Relaxed structures from a DFT study of a regular Si-O bond near the interface of nitrided SiO2 on 4H-SiC(11-20)

They can include metastable forms and reference structures, such as a clean host or a free molecule. Learned potentials proposed many of the starting structures, and made any amorphous part.

A reaction's end (C68FH5N12O60Si107), relaxed in r2SCAN:
253
Lattice="10.6618 0 0 0 10.0772 0 0.2082 1.0451 27.3764" pbc="T T T"
Si 2.632 0.171 0.591
C 2.721 2.134 0.556
Si 0.945 2.886 0.631
Si 8.012 0.406 0.723
Si 9.945 5.39 0.687
Si 6.192 7.822 0.707
C 6.299 9.695 0.696
Si 6.266 2.86 0.777
N 0.872 4.649 0.848
Si 4.585 5.291 0.77
Si 0.932 7.844 0.771
N 1.001 9.608 0.845
N 7.852 2.157 0.905
N 6.21 4.612 0.892
N 4.619 7.043 0.903
N 10.006 7.141 0.898
C 0.039 2.134 2.128
C 8.931 4.674 2.127
C 7.201 7.179 2.148
C 3.615 9.666 2.123
Si 0.072 0.245 2.165
Si 5.372 0.271 2.194
C 5.345 2.154 2.24
Si 3.58 2.751 2.196
Si 8.909 2.784 2.173
C 3.58 4.648 2.213
Si 1.816 5.279 2.198
Si 7.161 5.292 2.193
C 1.871 7.16 2.219
Si 3.642 7.76 2.204
Si 8.976 7.807 2.177
C 8.959 9.708 2.153
Si 2.716 0.227 3.705
Si 8.066 0.257 3.73
C 2.692 2.127 3.721
C 8.061 2.16 3.747
Si 0.916 2.761 3.717
C 0.932 4.653 3.743
Si 9.819 5.292 3.725
C 9.827 7.193 3.747
Si 6.295 7.808 3.727
C 0.935 9.696 3.735
C 6.283 9.7 3.723
Si 6.269 2.776 3.758
C 6.282 4.67 3.754
Si 4.492 5.283 3.755
C 4.514 7.184 3.761
Si 0.954 7.803 3.751
Si 0.058 0.25 5.277
Si 5.391 0.25 5.266
C 0.048 2.144 5.271
C 5.379 2.146 5.284
Si 3.598 2.762 5.269
Si 8.937 2.772 5.285
C 3.602 4.651 5.283
C 8.937 4.662 5.272
Si 1.825 5.283 5.278
Si 7.162 5.294 5.285
C 1.839 7.181 5.284
C 7.173 7.188 5.27
Si 3.617 7.807 5.285
Si 8.947 7.811 5.282
C 3.611 9.696 5.259
C 8.942 9.7 5.273
C 2.715 2.145 6.815
C 8.047 2.151 6.826
Si 0.939 2.769 6.811
Si 6.269 2.774 6.819
C 0.941 4.657 6.815
C 6.274 4.663 6.822
Si 4.496 5.289 6.818
Si 9.829 5.293 6.814
C 4.502 7.186 6.822
C 9.834 7.187 6.819
Si 0.948 7.809 6.817
Si 6.278 7.812 6.806
C 0.945 9.698 6.821
C 6.275 9.7 6.806
Si 2.72 10.329 6.808
Si 8.052 10.333 6.812
Si 1.831 5.29 8.347
C 1.837 7.186 8.35
C 7.169 7.189 8.338
Si 5.385 10.335 8.341
C 10.714 2.146 8.353
C 5.381 2.152 8.351
Si 3.605 2.773 8.358
Si 8.938 2.774 8.365
C 3.608 4.661 8.353
C 8.941 4.663 8.358
Si 7.166 5.296 8.355
Si 3.612 7.812 8.357
Si 8.944 7.812 8.351
C 3.608 9.702 8.352
C 8.942 9.701 8.352
Si 10.718 10.331 8.364
C 2.714 2.148 9.906
C 8.046 2.156 9.911
Si 0.934 2.767 9.896
Si 6.269 2.78 9.887
C 0.942 4.656 9.878
C 6.279 4.668 9.893
Si 4.503 5.294 9.886
Si 9.829 5.29 9.901
C 4.506 7.192 9.896
C 9.837 7.188 9.888
Si 0.953 7.81 9.886
Si 6.283 7.817 9.871
C 0.945 9.698 9.915
C 6.276 9.706 9.871
Si 2.721 10.33 9.901
Si 8.054 10.339 9.89
C 10.708 2.14 11.434
C 5.388 2.166 11.421
Si 3.598 2.779 11.449
C 3.629 4.67 11.42
Si 1.839 5.279 11.404
Si 7.162 5.3 11.434
C 1.841 7.187 11.411
C 7.172 7.199 11.399
Si 3.62 7.811 11.439
Si 8.957 7.821 11.415
C 3.607 9.708 11.447
C 8.935 9.715 11.433
Si 5.393 10.344 11.401
Si 8.928 2.774 11.464
C 8.938 4.667 11.456
Si 10.716 10.322 11.467
C 0.944 4.636 12.927
Si 6.286 7.816 12.939
C 6.288 9.713 12.935
C 2.673 2.151 13.032
Si 0.899 2.735 12.999
Si 6.262 2.791 12.982
C 6.294 4.678 13.017
Si 4.507 5.296 12.979
Si 9.859 5.304 12.99
C 4.532 7.182 13.004
C 9.878 7.197 12.972
Si 0.995 7.788 12.98
Si 2.704 10.344 12.999
Si 8.058 10.353 12.988
C 8.036 2.175 13.054
C 0.948 9.681 13.076
N 7.274 7.165 14.236
N 10.586 2.019 14.322
N 5.237 2.138 14.254
N 3.536 4.613 14.283
N 1.992 7.066 14.253
Si 8.836 7.892 14.343
N 8.984 9.629 14.322
Si 1.919 5.306 14.368
Si 5.344 10.452 14.365
Si 3.659 2.868 14.464
Si 7.279 5.4 14.481
Si 3.57 7.809 14.486
C 3.641 9.681 14.477
Si 10.591 10.351 14.545
Si 9.029 2.839 14.571
C 9.076 4.765 14.623
H 3.138 10.046 15.383
O 1.013 4.807 15.622
O 6.335 10.081 15.579
H 8.438 2.31 15.82
O 6.454 4.945 15.796
O 9.353 7.242 15.813
O 4.169 7.315 15.913
O 3.154 2.514 15.99
Si 10.263 5.541 16.138
O 0.387 9.844 16.07
H 9.766 7.857 16.443
F 0.534 6.674 16.941
O 4.147 4.673 17.128
Si 5.733 5.038 17.22
Si 6.379 9.99 17.162
Si 3.325 3.31 17.412
Si 4.627 7.577 17.439
O 9.551 4.897 17.465
O 5.119 9.105 17.638
O 7.753 9.29 17.59
Si 0.534 9.936 17.707
O 6.421 1.388 17.766
O 5.838 6.553 17.765
O 0.398 1.4 18.119
O 1.893 3.537 18.105
O 6.406 3.979 18.231
O 1.95 9.391 18.253
O 4.224 2.484 18.494
O 3.434 7.304 18.491
O 10.059 9.089 18.519
Si 5.831 2.545 18.699
Si 0.954 2.601 19.035
Si 8.514 9.236 19.011
Si 9.865 4.909 19.057
Si 2.727 8.473 19.348
O 0.436 5.895 19.429
O 10.313 3.423 19.52
O 7.904 7.961 19.787
O 8.595 5.416 19.941
O 8.268 10.542 19.944
O 3.9 9.311 20.079
O 6.314 2.304 20.207
O 1.847 2.076 20.272
O 1.754 7.873 20.494
Si 0.663 6.728 20.79
Si 8.427 6.806 20.781
Si 7.206 1.178 20.955
O 9.891 7.339 21.256
O 6.141 10.12 21.44
Si 4.553 9.755 21.483
Si 2.356 1.796 21.764
O 3.759 1.018 21.891
O 1.081 5.715 21.986
O 7.444 6.603 22.038
O 8.059 1.943 22.107
O 1.175 0.936 22.477
O 4.304 8.549 22.532
O 2.621 3.146 22.628
O 9.686 4.109 22.642
O 7.003 4.194 22.94
Si 8.332 3.259 23.026
Si 0.185 5.13 23.204
Si 6.831 5.77 23.3
O 5.296 6.28 23.568
Si 4.939 7.859 23.843
O 10.177 6.339 24.009
O 6.391 8.516 24.049
Si 1.027 10.806 24.074
Si 2.312 3.358 24.204
O 1.181 4.49 24.292
O 10.139 10.693 24.444
O 1.911 9.547 24.522
O 8.598 2.77 24.555
O 7.679 5.962 24.677
O 1.669 2.013 24.828
O 8.878 8.243 25.049
O 7.56 10.513 25.005
O 3.606 3.73 25.082
Si 9.081 6.643 25.131
O 4.016 8.207 25.14
Si 8.898 1.318 25.189
Si 7.426 8.925 25.192
Si 2.856 9.155 25.773
Si 4.045 3.993 26.612
O 9.511 6.115 26.599
O 6.897 8.399 26.618
O 3.393 10.482 26.611
O 9.166 1.314 26.776
O 5.598 3.477 26.825
H 0.407 3.616 26.776
O 4.112 5.622 26.837
O 1.891 8.358 26.801
H 5.969 11.087 27.181

A reaction's end (C68FH5N12O60Si107), relaxed in r2SCAN:
253
Lattice="10.6618 0 0 0 10.0772 0 0.2082 1.0451 27.3764" pbc="T T T"
Si 2.629 0.171 0.597
C 2.718 2.131 0.558
Si 0.942 2.881 0.632
Si 8.011 0.402 0.722
Si 9.945 5.387 0.681
Si 6.191 7.818 0.711
C 6.297 9.691 0.7
Si 6.261 2.854 0.78
Si 4.581 5.286 0.774
Si 0.93 7.842 0.77
N 1 9.605 0.85
N 7.847 2.153 0.908
N 0.87 4.643 0.852
N 6.205 4.606 0.896
N 4.618 7.038 0.906
N 10.004 7.137 0.9
C 0.035 2.128 2.13
C 8.928 4.668 2.123
C 3.612 9.659 2.127
Si 0.069 0.239 2.168
Si 5.369 0.264 2.198
C 5.341 2.147 2.243
Si 3.576 2.745 2.198
Si 8.905 2.778 2.173
C 3.576 4.642 2.217
Si 1.813 5.273 2.201
Si 7.158 5.285 2.195
C 1.867 7.154 2.221
C 7.198 7.172 2.153
Si 3.639 7.753 2.207
Si 8.973 7.8 2.179
C 8.956 9.701 2.155
Si 2.712 0.218 3.709
Si 8.062 0.248 3.731
C 2.687 2.118 3.724
C 8.057 2.15 3.748
Si 0.911 2.751 3.719
C 0.927 4.644 3.746
Si 9.814 5.282 3.724
C 9.823 7.184 3.749
Si 6.291 7.798 3.731
C 0.931 9.686 3.739
C 6.279 9.691 3.727
Si 6.264 2.767 3.76
C 6.277 4.66 3.757
Si 4.487 5.274 3.759
C 4.51 7.175 3.766
Si 0.95 7.793 3.754
Si 0.053 0.238 5.281
Si 5.386 0.238 5.27
C 0.042 2.132 5.273
C 5.373 2.133 5.286
Si 3.592 2.75 5.272
Si 8.931 2.76 5.286
C 3.596 4.64 5.288
C 8.931 4.65 5.272
Si 1.818 5.272 5.283
Si 7.156 5.282 5.287
C 1.833 7.169 5.289
C 7.167 7.176 5.275
Si 3.612 7.796 5.289
Si 8.942 7.799 5.284
C 3.606 9.685 5.264
C 8.937 9.688 5.276
C 2.708 2.131 6.818
C 8.04 2.135 6.826
Si 0.932 2.755 6.814
Si 6.262 2.759 6.821
C 0.933 4.643 6.821
C 6.266 4.648 6.824
Si 4.488 5.275 6.823
Si 9.821 5.278 6.815
C 4.495 7.171 6.829
C 9.828 7.172 6.821
Si 0.942 7.795 6.823
Si 6.272 7.797 6.812
C 0.939 9.683 6.826
C 6.269 9.685 6.811
Si 2.714 10.315 6.812
Si 8.047 10.318 6.816
C 7.162 7.172 8.346
Si 5.379 10.317 8.347
C 5.372 2.134 8.352
C 10.705 2.13 8.356
Si 3.596 2.756 8.362
Si 8.928 2.755 8.365
C 3.597 4.645 8.359
C 8.93 4.644 8.356
Si 1.821 5.274 8.356
Si 7.155 5.279 8.357
C 1.83 7.17 8.359
Si 3.606 7.796 8.364
Si 8.938 7.795 8.354
C 3.602 9.686 8.358
C 8.936 9.684 8.357
Si 10.712 10.313 8.369
C 2.703 2.131 9.91
C 8.034 2.132 9.906
Si 0.923 2.749 9.899
Si 6.257 2.759 9.887
C 0.929 4.639 9.891
C 6.264 4.648 9.894
Si 4.49 5.277 9.893
Si 9.814 5.27 9.896
C 4.5 7.174 9.904
C 9.83 7.166 9.888
Si 0.946 7.79 9.896
Si 6.277 7.797 9.881
C 0.939 9.679 9.923
C 6.27 9.685 9.878
Si 2.715 10.312 9.907
Si 8.048 10.315 9.897
C 5.372 2.143 11.418
C 10.696 2.124 11.436
C 8.914 4.636 11.443
C 3.609 4.652 11.43
Si 1.824 5.261 11.42
Si 7.141 5.281 11.432
C 1.842 7.169 11.428
C 7.166 7.178 11.412
Si 3.62 7.797 11.447
Si 8.955 7.795 11.422
C 8.933 9.686 11.44
Si 5.391 10.319 11.41
Si 8.91 2.741 11.459
Si 3.584 2.759 11.453
C 3.603 9.692 11.454
Si 10.71 10.304 11.475
C 6.284 9.686 12.948
C 2.658 2.14 13.038
C 8.008 2.119 13.034
Si 0.881 2.715 13.005
Si 6.242 2.765 12.974
C 0.921 4.621 12.96
C 6.254 4.655 13.009
Si 4.472 5.281 12.99
Si 9.83 5.276 12.957
C 4.535 7.164 13.015
C 9.876 7.165 12.955
Si 0.979 7.788 12.977
Si 6.305 7.793 12.969
Si 2.7 10.333 13.005
Si 8.063 10.292 13.009
C 0.944 9.673 13.081
N 10.562 2.005 14.315
N 5.218 2.137 14.252
N 3.482 4.619 14.305
N 1.984 7.11 14.295
N 7.304 7.133 14.266
N 9.005 9.574 14.348
Si 1.868 5.337 14.399
Si 8.915 7.811 14.43
Si 5.348 10.453 14.373
Si 8.977 2.759 14.533
Si 3.637 2.864 14.47
C 8.979 4.658 14.542
Si 7.225 5.372 14.461
Si 3.6 7.821 14.487
C 3.648 9.684 14.483
Si 10.593 10.334 14.572
H 3.14 10.039 15.39
O 6.362 10.118 15.573
O 0.889 5.095 15.692
O 9.604 7.083 15.729
H 8.401 2.258 15.799
O 6.438 4.922 15.798
Si 9.959 5.479 15.921
O 4.179 7.332 15.921
O 3.146 2.519 15.999
H 1.424 7.428 15.962
O 0.459 9.929 16.08
F 1.284 7.482 16.903
O 4.145 4.683 17.133
Si 5.729 5.052 17.229
Si 6.427 10.028 17.158
Si 3.334 3.314 17.422
O 9.547 5.048 17.421
Si 4.653 7.614 17.445
O 5.171 9.133 17.622
O 7.812 9.357 17.58
Si 0.566 9.966 17.725
O 6.435 1.43 17.755
O 5.85 6.569 17.755
O 0.356 1.444 18.118
O 1.897 3.56 18.083
O 6.406 4.008 18.25
O 2.01 9.563 18.343
O 4.232 2.498 18.506
O 3.471 7.378 18.509
O 10.113 9.133 18.578
Si 5.841 2.567 18.71
Si 0.934 2.644 19.012
Si 9.887 5.02 19.004
Si 8.559 9.283 19.007
O 0.451 6.028 19.343
Si 2.772 8.557 19.363
O 10.322 3.531 19.458
O 7.905 8.024 19.781
O 8.625 5.492 19.915
O 8.284 10.585 19.946
O 3.984 9.341 20.089
O 6.322 2.324 20.216
O 1.813 2.138 20.27
O 1.795 7.937 20.5
Si 0.679 6.805 20.747
Si 8.445 6.872 20.767
Si 7.232 1.212 20.965
O 9.911 7.411 21.233
Si 4.585 9.807 21.503
O 6.172 10.17 21.494
Si 2.351 1.834 21.747
O 3.76 1.065 21.865
O 1.066 5.747 21.921
O 7.471 6.645 22.029
O 8.089 1.983 22.108
O 1.184 0.961 22.47
O 2.622 3.178 22.617
O 9.707 4.138 22.648
O 4.311 8.609 22.556
O 7.023 4.231 22.931
Si 8.351 3.295 23.031
Si 0.203 5.179 23.171
Si 6.85 5.808 23.284
O 5.312 6.313 23.551
Si 4.948 7.888 23.848
O 10.193 6.386 23.982
O 6.402 8.534 24.063
Si 1.027 10.84 24.066
Si 2.313 3.396 24.19
O 1.215 4.561 24.262
O 10.138 10.718 24.436
O 1.914 9.586 24.526
O 8.601 2.796 24.562
O 7.698 5.996 24.663
O 1.646 2.061 24.815
O 7.563 10.534 25.016
O 3.608 3.737 25.081
Si 9.103 6.671 25.117
O 4.015 8.218 25.145
O 8.894 8.271 25.062
Si 8.901 1.341 25.189
Si 7.438 8.944 25.203
Si 2.853 9.169 25.771
Si 4.041 3.991 26.613
O 9.531 6.123 26.581
O 6.907 8.403 26.625
O 3.393 10.49 26.616
O 9.171 1.324 26.778
O 5.593 3.473 26.828
H 0.405 3.616 26.776
O 4.108 5.619 26.841
O 1.888 8.366 26.797
H 5.966 11.081 27.186

A reaction's end (C68FH5N12O60Si107), relaxed in r2SCAN:
253
Lattice="10.6618 0 0 0 10.0772 0 0.2082 1.0451 27.3764" pbc="T T T"
Si 2.632 0.174 0.593
C 2.721 2.136 0.555
Si 0.945 2.888 0.631
Si 8.011 0.406 0.726
Si 9.947 5.392 0.68
Si 6.193 7.822 0.706
C 6.298 9.696 0.697
Si 6.265 2.861 0.776
N 0.873 4.65 0.849
Si 4.584 5.293 0.771
Si 0.933 7.846 0.772
N 1.002 9.61 0.846
N 7.851 2.157 0.904
N 6.209 4.614 0.892
N 4.618 7.045 0.902
N 10.006 7.143 0.897
C 0.038 2.136 2.128
C 8.93 4.676 2.122
C 7.2 7.18 2.148
C 3.614 9.667 2.124
Si 0.071 0.247 2.166
Si 5.371 0.272 2.195
C 5.344 2.155 2.239
Si 3.579 2.753 2.196
Si 8.908 2.785 2.171
C 3.579 4.65 2.214
Si 1.815 5.281 2.2
Si 7.16 5.293 2.193
C 1.87 7.162 2.221
Si 3.641 7.761 2.205
Si 8.975 7.807 2.179
C 8.958 9.709 2.156
Si 2.715 0.229 3.706
Si 8.065 0.259 3.731
C 2.69 2.128 3.722
C 8.06 2.162 3.746
Si 0.914 2.762 3.718
C 0.931 4.655 3.744
Si 9.818 5.293 3.725
C 9.825 7.194 3.749
Si 6.294 7.809 3.728
C 0.934 9.697 3.736
C 6.282 9.702 3.723
Si 6.267 2.778 3.758
C 6.281 4.671 3.755
Si 4.49 5.285 3.757
C 4.513 7.186 3.762
Si 0.952 7.804 3.754
Si 0.056 0.252 5.279
Si 5.389 0.252 5.266
C 0.046 2.146 5.271
C 5.377 2.147 5.284
Si 3.596 2.763 5.27
Si 8.935 2.774 5.286
C 3.6 4.653 5.285
C 8.935 4.664 5.274
Si 1.822 5.285 5.28
Si 7.16 5.296 5.286
C 1.836 7.183 5.288
C 7.17 7.19 5.271
Si 3.615 7.809 5.287
Si 8.944 7.813 5.286
C 3.609 9.698 5.26
C 8.94 9.701 5.274
C 2.712 2.147 6.816
C 8.045 2.153 6.826
Si 0.936 2.771 6.812
Si 6.266 2.776 6.819
C 0.938 4.659 6.818
C 6.271 4.665 6.823
Si 4.493 5.291 6.82
Si 9.827 5.295 6.819
C 4.498 7.187 6.824
C 9.83 7.189 6.827
Si 0.945 7.811 6.823
Si 6.275 7.814 6.806
C 0.942 9.7 6.823
C 6.272 9.702 6.805
Si 2.717 10.33 6.809
Si 8.05 10.335 6.813
C 7.164 7.191 8.337
Si 5.381 10.337 8.34
C 10.71 2.148 8.354
C 5.377 2.154 8.35
Si 3.601 2.774 8.36
Si 8.934 2.776 8.365
C 3.604 4.663 8.355
C 8.938 4.666 8.364
Si 1.827 5.292 8.351
Si 7.162 5.298 8.358
C 1.831 7.188 8.358
Si 3.607 7.814 8.36
Si 8.939 7.814 8.363
C 3.603 9.704 8.353
C 8.938 9.703 8.352
Si 10.714 10.332 8.366
C 2.709 2.149 9.908
C 8.043 2.159 9.909
Si 0.931 2.768 9.897
Si 6.264 2.782 9.886
C 0.939 4.658 9.883
C 6.276 4.669 9.897
Si 4.499 5.296 9.888
Si 9.827 5.296 9.91
C 4.498 7.194 9.899
C 9.831 7.192 9.91
Si 0.945 7.812 9.898
Si 6.278 7.819 9.868
C 0.94 9.699 9.918
C 6.271 9.708 9.868
Si 2.715 10.331 9.902
Si 8.05 10.339 9.887
C 10.705 2.14 11.436
C 5.379 2.167 11.416
C 3.625 4.67 11.422
Si 1.835 5.284 11.409
Si 7.161 5.303 11.439
C 1.824 7.19 11.428
C 7.167 7.199 11.39
Si 3.605 7.811 11.442
C 3.598 9.709 11.447
C 8.931 9.716 11.426
Si 5.383 10.344 11.397
Si 3.591 2.778 11.452
Si 8.926 2.781 11.459
C 8.939 4.675 11.469
Si 8.951 7.824 11.451
Si 10.712 10.319 11.471
C 0.941 4.64 12.933
Si 6.272 7.812 12.918
C 6.282 9.711 12.922
C 2.669 2.15 13.042
C 8.021 2.179 13.029
Si 0.894 2.737 13
Si 6.253 2.789 12.974
C 6.297 4.674 13.024
Si 4.512 5.292 12.976
Si 9.861 5.321 13.004
C 4.521 7.178 12.995
Si 0.979 7.779 13.016
Si 2.696 10.341 13.003
Si 8.048 10.361 12.966
C 9.854 7.212 13.053
C 0.942 9.678 13.086
N 5.243 2.124 14.25
N 7.24 7.151 14.196
N 10.573 2.025 14.315
N 3.559 4.6 14.283
N 2 7.034 14.271
N 8.964 9.682 14.298
Si 1.944 5.273 14.37
Si 8.767 7.947 14.449
Si 5.345 10.438 14.358
Si 9 2.798 14.543
Si 3.671 2.856 14.475
Si 7.264 5.418 14.494
Si 3.572 7.799 14.485
C 3.638 9.673 14.473
Si 10.572 10.359 14.541
C 9.076 4.734 14.633
H 3.139 10.036 15.383
O 1.104 4.616 15.623
O 6.332 10.055 15.572
H 8.406 2.285 15.796
O 6.463 4.953 15.821
O 4.184 7.324 15.912
O 3.196 2.502 16.013
O 8.886 7.517 16.007
Si 10.292 5.202 16.084
O 0.376 9.881 16.073
F 0.278 6.606 16.559
H 9.566 7.906 16.563
O 4.143 4.686 17.139
Si 5.727 5.066 17.239
Si 6.356 10.039 17.16
Si 3.336 3.314 17.429
Si 4.627 7.61 17.437
O 9.655 4.655 17.472
O 5.102 9.143 17.642
O 7.727 9.4 17.649
O 6.37 1.466 17.691
Si 0.509 9.955 17.708
O 5.827 6.582 17.78
O 1.896 3.516 18.12
O 0.356 1.412 18.159
O 1.934 9.421 18.25
O 6.4 4.026 18.273
O 4.223 2.525 18.547
O 3.418 7.338 18.474
O 10.05 9.077 18.511
Si 5.835 2.578 18.708
Si 8.513 9.242 19.031
Si 0.985 2.577 19.076
Si 9.911 4.861 19.066
O 0.431 5.944 19.334
Si 2.718 8.505 19.34
O 10.405 3.435 19.653
O 7.888 7.944 19.759
O 8.616 5.398 19.89
O 8.317 10.522 20.011
O 3.886 9.335 20.086
O 6.356 2.284 20.193
O 1.911 2.011 20.267
O 1.744 7.884 20.477
Si 0.653 6.734 20.735
Si 8.42 6.783 20.74
Si 7.224 1.165 20.976
O 9.88 7.33 21.213
O 6.148 10.109 21.439
Si 4.562 9.745 21.492
Si 2.382 1.776 21.779
O 3.781 1 21.946
O 1.051 5.69 21.913
O 7.443 6.566 22.001
O 8.052 1.936 22.14
O 1.181 0.937 22.482
O 4.316 8.521 22.52
O 2.636 3.142 22.619
O 9.667 4.117 22.649
Si 8.325 3.258 23.047
O 6.989 4.181 22.953
Si 0.182 5.14 23.17
Si 6.838 5.763 23.289
O 5.309 6.275 23.575
Si 4.947 7.854 23.845
O 10.199 6.363 23.979
O 6.399 8.514 24.047
Si 1.027 10.816 24.08
Si 2.316 3.369 24.192
O 1.194 4.512 24.251
O 10.139 10.7 24.447
O 1.914 9.56 24.529
O 8.6 2.777 24.576
O 7.707 5.967 24.65
O 1.661 2.033 24.824
O 8.886 8.251 25.045
O 7.561 10.515 25.008
O 3.602 3.74 25.08
Si 9.105 6.653 25.11
O 4.02 8.213 25.136
Si 8.899 1.319 25.197
Si 7.431 8.926 25.192
Si 2.861 9.16 25.776
Si 4.043 3.996 26.611
O 9.533 6.123 26.579
O 6.901 8.398 26.618
O 3.397 10.486 26.613
O 9.169 1.308 26.783
O 5.596 3.48 26.823
H 0.409 3.622 26.774
O 4.111 5.625 26.837
O 1.896 8.361 26.803
H 5.969 11.088 27.181
